Relaxed structures: Pnnm Bi2O2S(021) on Pnma PbBr2(001)

2 cells of Bi2O2S(021) on 3 of PbBr2(001), with [100] along [100]; the film is strained by +3.5% and +0.1% in the plane and −1.3% along its normal. The learned potential PET-MAD placed the film on the substrate, for up to three pairs of terminations. DFT then relaxed up to 6 Å on each side of the interface, with the rest of the substrate held and the rest of the film rigid, and the same atoms of each slab alone.

The interface (56 Bi, 48 Br, 56 O, 24 Pb and 28 S atoms), relaxed in r2SCAN+rVV10:
212
Lattice="0 8.0107 0 -14.1952 0 0 0 0 56" pbc="T T F"
Br -10.642 7.851 7.133
Br -5.91 7.851 7.133
Br -1.178 7.851 7.133
Br -13.014 2.741 7.778
Br -8.283 2.741 7.778
Br -3.551 2.741 7.778
Pb -13.008 6.066 8.07
Pb -8.276 6.066 8.07
Pb -3.544 6.066 8.07
Pb -10.652 1.814 9.382
Pb -5.92 1.814 9.382
Pb -1.188 1.814 9.382
Br -10.64 4.969 9.553
Br -5.909 4.969 9.553
Br -1.177 4.969 9.553
Br -13.012 7.788 10.336
Br -8.281 7.788 10.336
Br -3.549 7.788 10.336
Br -13.012 3.863 12.025
Br -8.28 3.863 12.025
Br -3.549 3.863 12.025
Pb -10.646 5.88 12.707
Pb -5.915 5.88 12.707
Pb -1.183 5.88 12.707
Br -10.646 1.139 12.829
Br -5.915 1.139 12.829
Br -1.183 1.139 12.829
Br -13.012 6.871 14.328
Br -8.28 6.871 14.328
Br -3.549 6.871 14.328
Pb -13.012 2.13 14.45
Pb -8.28 2.13 14.45
Pb -3.549 2.13 14.45
Br -10.646 4.148 15.132
Br -5.915 4.148 15.132
Br -1.183 4.148 15.132
Br -10.646 0.142 16.812
Br -5.915 0.142 16.812
Br -1.183 0.142 16.812
Pb -13.012 6.136 17.495
Pb -8.28 6.136 17.495
Pb -3.549 6.136 17.495
Br -13.012 2.866 17.616
Br -8.28 2.866 17.616
Br -3.549 2.866 17.616
Br -10.646 5.145 19.115
Br -5.915 5.145 19.115
Br -1.183 5.145 19.115
Pb -10.646 1.875 19.237
Pb -5.915 1.875 19.237
Pb -1.183 1.875 19.237
Br -8.268 7.877 19.856
Br -13.067 7.867 20.01
Br -3.45 7.942 19.987
Br -13.686 3.436 21.649
Br -7.911 4.336 21.941
Br -3.684 4.505 22.121
Br -10.434 1.259 22.24
Pb -1.124 5.735 22.234
Pb -10.494 6.301 22.335
Br -5.924 1.262 22.41
Pb -6.05 6.324 23.438
Pb -8.212 2.304 23.952
Br -12.651 6.97 24.159
Br -10.844 3.845 24.256
Pb -13.668 1.976 24.48
Br -8.697 7.041 24.492
Br -1.852 0.199 24.571
Pb -3.754 2.45 24.93
Br -1.234 4.346 24.94
Br -6.213 4.266 25.603
Br -5.542 0.189 25.841
Bi -11.042 1.168 26.955
Bi -11.455 5.14 27.014
S -13.391 2.316 27.211
O -3.353 2.521 27.168
O -10.307 6.878 27.52
O -10.193 3.022 27.558
O -3.145 6.098 27.677
S -13.678 6.506 27.733
Bi -2.263 4.06 28.173
Bi -2.106 7.818 28.249
Bi -5.342 2.196 28.539
Bi -5.343 6.227 28.544
O -4.156 0.297 29.072
O -11.068 0.898 29.099
O -4.221 4.184 29.136
O -11.207 4.898 29.2
S -7.48 0.351 29.288
S -7.473 4.417 29.322
Bi -10.085 3.087 29.741
Bi -10.037 7.032 29.659
Bi -13.234 1.002 30.083
Bi -13.325 5.12 30.061
S -1.567 2.616 30.571
S -1.547 6.742 30.631
O -5.122 2.242 30.749
O -12.204 2.822 30.724
O -5.074 6.282 30.717
O -12.248 6.931 30.737
Bi -4.162 0.162 31.436
Bi -4.152 4.109 31.458
Bi -7.341 2.011 31.649
Bi -7.314 6.025 31.634
O -6.181 0.281 32.355
S -9.698 0.59 32.367
O -13.26 0.858 32.354
O -6.169 4.289 32.355
S -9.709 4.612 32.371
O -13.237 4.882 32.43
Bi -12.213 2.993 33.026
Bi -12.213 6.999 33.026
Bi -1.16 0.987 33.23
Bi -1.16 4.993 33.23
S -3.668 2.549 33.92
O -0.137 2.84 33.903
S -3.668 6.554 33.92
O -0.137 6.845 33.903
O -7.187 2.301 33.955
O -7.187 6.307 33.955
Bi -6.171 0.176 34.633
Bi -6.171 4.182 34.633
Bi -9.308 2.172 34.836
Bi -9.308 6.178 34.836
O -8.284 0.299 35.504
S -11.788 0.551 35.526
O -1.119 0.839 35.539
O -8.284 4.305 35.504
S -11.788 4.556 35.526
O -1.119 4.844 35.539
Bi -0.096 2.993 36.211
Bi -0.096 6.999 36.211
Bi -3.238 0.987 36.415
Bi -3.238 4.993 36.415
O -9.266 2.301 37.14
S -5.746 2.549 37.105
O -2.216 2.84 37.088
O -9.266 6.307 37.14
S -5.746 6.554 37.105
O -2.216 6.845 37.088
Bi -8.249 0.176 37.818
Bi -8.249 4.182 37.818
Bi -11.387 2.172 38.021
Bi -11.387 6.178 38.021
O -10.363 0.299 38.689
S -13.867 0.551 38.711
O -3.198 0.839 38.724
O -10.363 4.305 38.689
S -13.867 4.556 38.711
O -3.198 4.844 38.724
Bi -2.174 2.993 39.396
Bi -2.174 6.999 39.396
Bi -5.316 0.987 39.6
Bi -5.316 4.993 39.6
O -11.344 2.301 40.325
S -7.824 2.549 40.29
O -4.294 2.84 40.273
O -11.344 6.307 40.325
S -7.824 6.554 40.29
O -4.294 6.845 40.273
Bi -10.328 0.176 41.003
Bi -10.328 4.182 41.003
Bi -13.465 2.172 41.206
Bi -13.465 6.178 41.206
O -12.441 0.299 41.874
S -1.75 0.551 41.896
O -5.276 0.839 41.909
O -12.441 4.305 41.874
S -1.75 4.556 41.896
O -5.276 4.844 41.909
Bi -4.252 2.993 42.581
Bi -4.252 6.999 42.581
Bi -7.395 0.987 42.785
Bi -7.395 4.993 42.785
O -13.422 2.301 43.51
S -9.903 2.549 43.474
O -6.372 2.84 43.458
O -13.422 6.307 43.51
S -9.903 6.554 43.474
O -6.372 6.845 43.458
Bi -12.22 3.987 44.237
Bi -12.22 7.992 44.237
Bi -1.246 2.143 44.343
Bi -1.246 6.149 44.343
O -0.343 0.249 45.098
S -3.887 0.733 45.125
O -7.398 0.872 45.08
O -0.343 4.254 45.098
S -3.887 4.738 45.125
O -7.398 4.878 45.08
Bi -6.36 3.069 45.742
Bi -6.36 7.075 45.742
Bi -9.576 1.04 46.269
Bi -9.576 5.045 46.269
S -12.041 2.446 46.556
S -12.041 6.451 46.556
O -1.213 2.219 46.695
O -8.438 2.885 46.747
O -1.213 6.225 46.695
O -8.438 6.89 46.747
Bi -0.233 0.191 47.273
Bi -0.233 4.196 47.273
Bi -3.307 1.913 47.492
Bi -3.307 5.918 47.492
O -2.293 0.188 48.135
O -2.293 4.193 48.135
S -6.046 0.646 48.222
S -6.046 4.652 48.222
O -9.277 0.897 48.41
O -9.277 4.903 48.41
Bi -8.101 3.175 48.863
Bi -8.101 7.18 48.863

The strained slab of Pnnm Bi2O2S(021) alone (56 Bi, 56 O and 28 S atoms), relaxed in r2SCAN+rVV10:
140
Lattice="0 8.0107 0 -14.1952 0 0 0 0 35.84" pbc="T T F"
Bi -11.488 1.212 6.97
Bi -11.453 5.186 6.971
O -10.289 2.928 7.423
O -10.217 6.874 7.401
S -13.519 2.688 7.597
S -13.488 6.704 7.624
O -3.129 2.213 7.682
O -3.126 6.208 7.687
Bi -2.12 3.926 8.339
Bi -2.119 7.925 8.335
Bi -5.171 2.212 8.567
Bi -5.187 6.214 8.571
O -4.196 0.233 9.129
O -11.142 0.883 9.068
O -4.198 4.236 9.132
O -11.163 4.9 9.089
S -7.553 0.431 9.264
S -7.568 4.458 9.278
Bi -9.937 7.083 9.512
Bi -10.005 3.08 9.564
Bi -13.211 1.049 10.099
Bi -13.229 5.096 10.084
O -5.066 2.258 10.729
S -1.533 2.761 10.684
O -5.069 6.266 10.729
S -1.53 6.768 10.682
O -12.202 2.882 10.76
O -12.237 6.915 10.775
Bi -4.173 0.132 11.509
Bi -4.171 4.132 11.511
Bi -7.388 1.992 11.645
Bi -7.388 5.99 11.638
O -6.186 0.29 12.357
S -9.655 0.574 12.385
O -13.237 0.877 12.406
O -6.189 4.287 12.356
S -9.656 4.569 12.387
O -13.234 4.878 12.403
Bi -12.205 2.991 13.03
Bi -12.205 6.996 13.03
Bi -1.153 0.985 13.234
Bi -1.153 4.99 13.234
S -3.661 2.546 13.924
O -0.13 2.837 13.907
S -3.661 6.552 13.924
O -0.13 6.843 13.907
O -7.18 2.299 13.959
O -7.18 6.304 13.959
Bi -6.164 0.174 14.636
Bi -6.164 4.179 14.636
Bi -9.301 2.17 14.839
Bi -9.301 6.175 14.839
O -8.277 0.297 15.508
S -11.781 0.548 15.53
O -1.112 0.836 15.543
O -8.277 4.302 15.508
S -11.781 4.553 15.53
O -1.112 4.842 15.543
Bi -0.088 2.991 16.214
Bi -0.088 6.996 16.214
Bi -3.231 0.985 16.418
Bi -3.231 4.99 16.418
O -9.258 2.299 17.143
S -5.739 2.546 17.108
O -2.208 2.837 17.091
O -9.258 6.304 17.143
S -5.739 6.552 17.108
O -2.208 6.843 17.091
Bi -8.242 0.174 17.821
Bi -8.242 4.179 17.821
Bi -11.379 2.17 18.024
Bi -11.379 6.175 18.024
O -10.356 0.297 18.693
S -13.859 0.548 18.714
O -3.19 0.836 18.728
O -10.356 4.302 18.693
S -13.859 4.553 18.714
O -3.19 4.842 18.728
Bi -2.167 2.991 19.399
Bi -2.167 6.996 19.399
Bi -5.309 0.985 19.603
Bi -5.309 4.99 19.603
O -11.337 2.299 20.328
S -7.817 2.546 20.293
O -4.287 2.837 20.276
O -11.337 6.304 20.328
S -7.817 6.552 20.293
O -4.287 6.843 20.276
Bi -10.32 0.174 21.006
Bi -10.32 4.179 21.006
Bi -13.458 2.17 21.209
Bi -13.458 6.175 21.209
O -12.434 0.297 21.877
S -1.742 0.548 21.899
O -5.269 0.836 21.912
O -12.434 4.302 21.877
S -1.742 4.553 21.899
O -5.269 4.842 21.912
Bi -4.245 2.991 22.584
Bi -4.245 6.996 22.584
Bi -7.387 0.985 22.788
Bi -7.387 4.99 22.788
O -13.415 2.299 23.513
S -9.896 2.546 23.478
O -6.365 2.837 23.461
O -13.415 6.304 23.513
S -9.896 6.552 23.478
O -6.365 6.843 23.461
Bi -12.212 3.984 24.241
Bi -12.212 7.989 24.241
Bi -1.239 2.141 24.346
Bi -1.239 6.146 24.346
O -0.336 0.247 25.102
S -3.88 0.731 25.128
O -7.391 0.87 25.083
O -0.336 4.252 25.102
S -3.88 4.736 25.128
O -7.391 4.875 25.083
Bi -6.353 3.067 25.745
Bi -6.353 7.072 25.745
Bi -9.569 1.037 26.273
Bi -9.569 5.043 26.273
S -12.034 2.443 26.559
S -12.034 6.448 26.559
O -1.206 2.217 26.699
O -1.206 6.222 26.699
O -8.43 2.882 26.75
O -8.43 6.887 26.75
Bi -0.226 0.188 27.276
Bi -0.226 4.193 27.276
Bi -3.3 1.91 27.496
Bi -3.3 5.915 27.496
O -2.286 0.185 28.138
O -2.286 4.191 28.138
S -6.038 0.644 28.225
S -6.038 4.649 28.225
O -9.27 0.895 28.413
O -9.27 4.9 28.413
Bi -8.093 3.172 28.866
Bi -8.093 7.178 28.866
